Relaxed point defects in NiAlSi (F-43m)

Each is one defect in a periodic cell, named by the atoms that it adds and removes. Nearby atoms may have rearranged, and its site needn't be the most stable one. Unless it was free, the lattice is the bulk crystal's, which may come from another functional.

One interstitial H atom (Al16HNi16Si16), relaxed in r2SCAN with the lattice free:
49
Lattice="-5.4506 5.5023 5.5023 -5.4515 -5.5028 5.5019 5.4515 -5.5019 5.5028" pbc="T T T"
Si -1.356 1.354 1.38
Ni -2.715 -0.024 2.754
Al -4.083 -1.382 4.135
Si -1.357 -1.401 4.128
Al 1.369 -1.403 4.106
Si -4.084 1.341 4.131
Al -1.355 1.352 4.129
Si -4.104 -4.092 4.188
Al -4.093 4.045 4.195
Ni -2.717 -2.765 5.515
Ni 2.734 -2.782 5.498
Ni -5.455 -0.023 5.513
Ni 0.013 -0.028 5.493
Ni -2.711 2.709 5.523
Ni -5.438 5.485 5.513
Si 1.334 -1.47 6.81
Si -1.357 -4.152 6.879
Al 1.369 -4.174 6.877
Al -4.083 -4.145 6.897
Al -6.82 -1.396 6.884
Si -4.09 -1.394 6.885
Al -1.356 -1.395 6.885
Al -4.088 1.345 6.888
Si -1.344 1.348 6.885
Al -6.806 4.105 6.879
Si -4.084 4.101 6.892
Ni -2.715 -5.525 8.256
Ni -5.455 -2.766 8.257
Ni 0.013 -2.787 8.252
Ni -2.715 -0.022 8.258
Ni -5.456 2.72 8.255
Si -1.356 -6.899 9.634
Al -1.355 -4.15 9.631
Si -4.084 -4.148 9.621
Si -6.818 -1.402 9.634
Al -4.088 -1.392 9.625
Si -1.344 -1.395 9.628
Si -4.09 1.348 9.628
Al -1.353 1.35 9.629
Al -6.819 1.351 9.631
Ni -2.711 -2.757 10.989
Ni -5.456 -0.025 11
Al -4.093 -4.084 12.325
Si -1.366 -4.147 12.38
Al -6.806 -1.4 12.384
Si -4.084 -1.388 12.381
H -4.246 -5.614 13.67
Ni -2.773 -5.522 13.763
Ni -5.438 -2.767 13.765
